Relaxed structures from a DFT study of interstitial B at the coincidence interface of Si-terminated CoSi2(111) with Ta-terminated WC-type TaN(0001)

They can include metastable forms and reference structures, such as a clean host or a free molecule. Learned potentials proposed many of the starting structures, and made any amorphous part.

A slab (BCo35N36Si70Ta48), relaxed in r2SCAN with the first 45 atoms held:
190
Lattice="9.3964 3.255 0 -7.5171 6.51 0 0 0 37.41" pbc="T T F"
N -0.974 2.744 13.722
N -3.788 3.32 13.722
N 6.529 3.841 13.749
N 0.934 4.908 13.749
N -1.882 5.469 13.722
N -4.71 6.039 13.749
N -0.03 0.044 13.817
N 4.682 1.687 13.768
N 1.865 2.205 13.768
N 3.722 4.386 13.768
N 2.799 7.108 13.817
N -0.016 7.635 13.817
Ta -1.312 1.146 15.223
Ta 0.571 3.227 15.17
Ta -2.215 3.844 15.227
Ta -5.002 4.412 15.223
Ta 5.255 4.995 15.17
Ta -0.329 5.974 15.223
Ta -3.073 6.565 15.17
Ta 1.574 0.55 15.258
Ta 6.261 2.263 15.258
Ta 3.423 2.759 15.314
Ta 2.434 5.465 15.258
Ta 1.544 8.184 15.473
Si -0.207 0.553 17.38
Si 5.188 3.728 17.352
Si 1.702 3.803 17.352
Si 3.328 7.006 17.38
Si -0.368 7.228 17.38
Si -4.138 7.257 17.352
Si -2.215 3.844 17.686
Co -0.345 2.753 17.779
Co 7.234 2.831 17.846
Co -5.937 5.933 17.846
Co -2.204 6.009 17.779
Co 1.456 6.023 17.846
Co 5.302 6.026 17.779
Co 3.423 2.759 18.279
Si 1.526 1.652 18.813
Si -0.294 4.922 18.784
Si 7.155 4.897 18.784
Si -4.108 4.968 18.784
Si 3.413 4.956 18.813
Si -2.187 8.18 18.813
Si 1.544 8.184 18.778
Ta 1.543 0.589 6.506
Ta -1.275 1.131 6.505
Ta 6.243 2.217 6.506
Ta 3.423 2.76 6.504
Ta 0.604 3.302 6.502
Ta -2.215 3.845 6.5
Ta -5.035 4.388 6.505
Ta 5.302 4.929 6.502
Ta 2.483 5.473 6.506
Ta -0.335 6.016 6.505
Ta -3.155 6.558 6.502
Ta 1.544 8.185 6.511
N -0.022 0.045 7.984
N 4.677 1.676 7.979
N 1.858 2.216 7.979
N -0.962 2.758 7.976
N -3.782 3.303 7.976
N 6.555 3.844 7.979
N 3.735 4.387 7.979
N 0.918 4.93 7.979
N -1.901 5.473 7.976
N -4.721 6.015 7.979
N 2.795 7.101 7.984
N -0.02 7.643 7.984
Ta 1.543 0.589 9.412
Ta -1.275 1.13 9.409
Ta 6.243 2.216 9.412
Ta 3.423 2.759 9.409
Ta 0.605 3.301 9.405
Ta -2.215 3.844 9.4
Ta -5.036 4.388 9.409
Ta 5.301 4.929 9.405
Ta 2.483 5.473 9.412
Ta -0.334 6.016 9.409
Ta -3.154 6.558 9.405
Ta 1.544 8.184 9.424
N -0.024 0.041 10.88
N 4.678 1.679 10.866
N 1.86 2.213 10.866
N -0.964 2.755 10.857
N -3.784 3.306 10.857
N 6.554 3.842 10.863
N 3.732 4.386 10.866
N 0.92 4.93 10.862
N -1.897 5.473 10.857
N -4.722 6.017 10.862
N 2.793 7.104 10.88
N -0.017 7.643 10.88
Ta 1.541 0.589 12.331
Ta -1.28 1.123 12.32
Ta 6.244 2.214 12.331
Ta 3.423 2.759 12.331
Ta 0.607 3.297 12.304
Ta -2.215 3.844 12.299
Ta -5.039 4.396 12.32
Ta 5.297 4.929 12.304
Ta 2.485 5.475 12.331
Ta -0.325 6.014 12.32
Ta -3.152 6.562 12.304
Ta 1.544 8.184 12.376
Si -0.341 2.745 20.259
Si 7.191 2.759 20.269
Si -5.971 6.005 20.268
Si -2.202 6.012 20.261
Si 1.541 6.015 20.27
Si 5.297 6.018 20.261
Si 3.422 2.759 20.472
Co -4.086 4.927 21.028
Co -0.334 4.917 21.028
Co 7.175 4.925 21.031
Co 1.55 8.183 21.037
Co 1.506 1.653 21.07
Co 3.424 4.968 21.076
Co -2.18 8.162 21.066
Si -2.213 3.836 21.816
Si 1.537 3.843 21.849
Si 5.308 3.845 21.849
Si -4.095 7.088 21.829
Si -0.307 7.079 21.826
Si 3.429 7.125 21.849
Si -0.362 0.574 21.852
Si 1.532 1.672 23.381
Si -4.093 4.921 23.351
Si -0.326 4.918 23.352
Si 3.428 4.929 23.388
Si 7.182 4.911 23.357
Si -2.21 8.181 23.376
Si 1.557 8.184 23.363
Co -2.21 3.822 24.1
Co 1.545 3.84 24.145
Co 5.305 3.833 24.145
Co -4.106 7.096 24.109
Co -0.318 7.095 24.107
Co 3.432 7.101 24.146
Co -0.341 0.58 24.151
Si -2.213 6.004 24.813
Si 3.422 2.748 24.911
Si 7.183 2.746 24.916
Si -0.337 2.75 24.909
Si -5.975 6.012 24.917
Si 1.549 6.01 24.906
Si 5.309 6.006 24.902
Si -2.206 3.81 26.403
Si 1.558 3.827 26.449
Si 5.308 3.84 26.449
Si -4.11 7.095 26.404
Si -0.312 7.099 26.405
Si -0.333 0.576 26.466
Si 3.421 7.087 26.451
Co -2.209 6.001 27.058
Co 3.43 2.737 27.22
Co 7.184 2.74 27.227
Co -0.331 2.751 27.224
Co -5.965 6.003 27.229
Co 1.543 6.005 27.216
Co 5.314 6.008 27.214
Si 1.549 1.662 28.026
Si -4.1 4.91 27.972
Si -0.316 4.909 27.972
Si 3.43 4.914 27.99
Si 7.187 4.912 28.019
Si -2.211 8.183 27.976
Si 1.551 8.171 28.025
Si -2.208 6.001 29.17
Si 3.444 2.724 29.522
Si 7.178 2.715 29.531
Si -0.347 2.767 29.529
Si -5.937 6.006 29.532
Si 1.527 5.997 29.52
Si 5.319 6.022 29.519
Co 1.534 1.684 30.336
Co 3.431 4.915 30.274
Co 7.175 4.887 30.328
Co -3.961 4.987 30.336
Co -0.454 4.985 30.337
Co -2.207 8.024 30.34
Co 1.581 8.17 30.335
Si 5.292 3.783 30.918
Si 1.517 3.869 30.917
Si 3.48 7.096 30.918
Si -0.331 0.575 30.952
Si -2.212 3.754 31.043
Si -4.151 7.125 31.049
Si -0.262 7.119 31.048
B -2.206 6 31.141

A slab (Co35N36Si70Ta48), relaxed in r2SCAN with the first 45 atoms held:
189
Lattice="9.3964 3.255 0 -7.5171 6.51 0 0 0 37.41" pbc="T T F"
N -0.974 2.744 13.722
N -3.788 3.32 13.722
N 6.529 3.841 13.749
N 0.934 4.908 13.749
N -1.882 5.469 13.722
N -4.71 6.039 13.749
N -0.03 0.044 13.817
N 4.682 1.687 13.768
N 1.865 2.205 13.768
N 3.722 4.386 13.768
N 2.799 7.108 13.817
N -0.016 7.635 13.817
Ta -1.312 1.146 15.223
Ta 0.571 3.227 15.17
Ta -2.215 3.844 15.227
Ta -5.002 4.412 15.223
Ta 5.255 4.995 15.17
Ta -0.329 5.974 15.223
Ta -3.073 6.565 15.17
Ta 1.574 0.55 15.258
Ta 6.261 2.263 15.258
Ta 3.423 2.759 15.314
Ta 2.434 5.465 15.258
Ta 1.544 8.184 15.473
Si -0.207 0.553 17.38
Si 5.188 3.728 17.352
Si 1.702 3.803 17.352
Si 3.328 7.006 17.38
Si -0.368 7.228 17.38
Si -4.138 7.257 17.352
Si -2.215 3.844 17.686
Co -0.345 2.753 17.779
Co 7.234 2.831 17.846
Co -5.937 5.933 17.846
Co -2.204 6.009 17.779
Co 1.456 6.023 17.846
Co 5.302 6.026 17.779
Co 3.423 2.759 18.279
Si 1.526 1.652 18.813
Si -0.294 4.922 18.784
Si 7.155 4.897 18.784
Si -4.108 4.968 18.784
Si 3.413 4.956 18.813
Si -2.187 8.18 18.813
Si 1.544 8.184 18.778
Ta 1.543 0.59 6.506
Ta -1.276 1.131 6.504
Ta 6.242 2.217 6.505
Ta 3.423 2.76 6.503
Ta 0.604 3.302 6.502
Ta -2.215 3.845 6.5
Ta -5.035 4.388 6.504
Ta 5.302 4.929 6.501
Ta 2.484 5.473 6.505
Ta -0.334 6.016 6.505
Ta -3.155 6.558 6.501
Ta 1.544 8.184 6.511
N -0.022 0.045 7.984
N 4.677 1.676 7.979
N 1.858 2.216 7.979
N -0.962 2.758 7.976
N -3.782 3.302 7.976
N 6.555 3.844 7.979
N 3.736 4.387 7.979
N 0.919 4.93 7.979
N -1.901 5.473 7.976
N -4.721 6.015 7.979
N 2.795 7.101 7.984
N -0.021 7.644 7.984
Ta 1.543 0.589 9.412
Ta -1.275 1.13 9.409
Ta 6.243 2.216 9.412
Ta 3.423 2.76 9.409
Ta 0.605 3.301 9.404
Ta -2.215 3.844 9.4
Ta -5.036 4.388 9.409
Ta 5.301 4.929 9.404
Ta 2.484 5.473 9.412
Ta -0.333 6.016 9.409
Ta -3.154 6.558 9.404
Ta 1.544 8.184 9.424
N -0.024 0.041 10.88
N 4.678 1.679 10.866
N 1.86 2.214 10.866
N -0.964 2.755 10.857
N -3.784 3.306 10.857
N 6.554 3.842 10.862
N 3.732 4.386 10.866
N 0.92 4.93 10.862
N -1.897 5.473 10.857
N -4.722 6.017 10.862
N 2.793 7.104 10.88
N -0.017 7.643 10.88
Ta 1.541 0.589 12.331
Ta -1.28 1.123 12.32
Ta 6.244 2.214 12.331
Ta 3.423 2.759 12.331
Ta 0.607 3.297 12.304
Ta -2.215 3.844 12.299
Ta -5.038 4.396 12.32
Ta 5.297 4.929 12.304
Ta 2.485 5.475 12.331
Ta -0.325 6.014 12.32
Ta -3.152 6.562 12.304
Ta 1.544 8.184 12.376
Si -0.341 2.747 20.258
Si 7.189 2.761 20.267
Si -5.972 6.003 20.267
Si -2.203 6.013 20.256
Si 1.537 6.015 20.267
Si 5.296 6.021 20.257
Si 3.424 2.757 20.47
Co -4.086 4.93 21.03
Co -0.337 4.918 21.031
Co 7.174 4.931 21.03
Co 1.544 8.181 21.036
Co 1.508 1.651 21.069
Co 3.422 4.968 21.07
Co -2.179 8.161 21.069
Si -0.364 0.574 21.843
Si -2.215 3.84 21.831
Si 1.536 3.843 21.842
Si 5.308 3.845 21.842
Si -4.093 7.088 21.841
Si -0.312 7.077 21.843
Si 3.428 7.125 21.842
Si 1.54 1.667 23.377
Si -4.091 4.926 23.352
Si -0.334 4.922 23.353
Si 3.424 4.931 23.377
Si 7.18 4.926 23.353
Si -2.209 8.177 23.377
Si 1.545 8.18 23.358
Co -0.343 0.582 24.132
Co -2.214 3.838 24.124
Co 1.544 3.838 24.131
Co 5.304 3.838 24.131
Co -4.093 7.093 24.13
Co -0.328 7.087 24.132
Co 3.427 7.102 24.132
Si 7.179 2.748 24.886
Si -0.338 2.753 24.881
Si 3.423 2.752 24.89
Si -5.976 6.012 24.886
Si -2.213 6.005 24.881
Si 1.549 6.007 24.886
Si 5.303 6.009 24.881
Si -0.336 0.579 26.437
Si -2.213 3.834 26.433
Si 1.547 3.834 26.435
Si 5.303 3.833 26.435
Si -4.093 7.091 26.434
Si -0.331 7.087 26.436
Si 3.427 7.092 26.436
Co -0.334 2.748 27.184
Co 3.425 2.748 27.19
Co 7.182 2.745 27.187
Co -5.973 6.006 27.187
Co -2.213 6.004 27.183
Co 1.55 6.004 27.187
Co 5.304 6.003 27.184
Si 1.547 1.663 27.973
Si -4.092 4.918 27.967
Si -0.33 4.917 27.966
Si 3.428 4.915 27.974
Si 7.184 4.915 27.966
Si -2.213 8.171 27.973
Si 1.547 8.172 27.972
Si -0.332 2.748 29.488
Si 3.425 2.748 29.49
Si 7.183 2.747 29.49
Si -5.972 6.004 29.489
Si -2.213 6.005 29.487
Si 1.547 6.003 29.489
Si 5.304 6.002 29.488
Co 1.546 1.662 30.26
Co -4.091 4.916 30.253
Co -0.333 4.916 30.252
Co 3.426 4.917 30.261
Co 7.184 4.916 30.253
Co -2.212 8.17 30.26
Co 1.547 8.171 30.258
Si -0.334 0.576 30.913
Si -2.212 3.831 30.907
Si 1.546 3.833 30.913
Si 5.305 3.831 30.913
Si -4.092 7.086 30.913
Si -0.333 7.085 30.913
Si 3.427 7.088 30.913
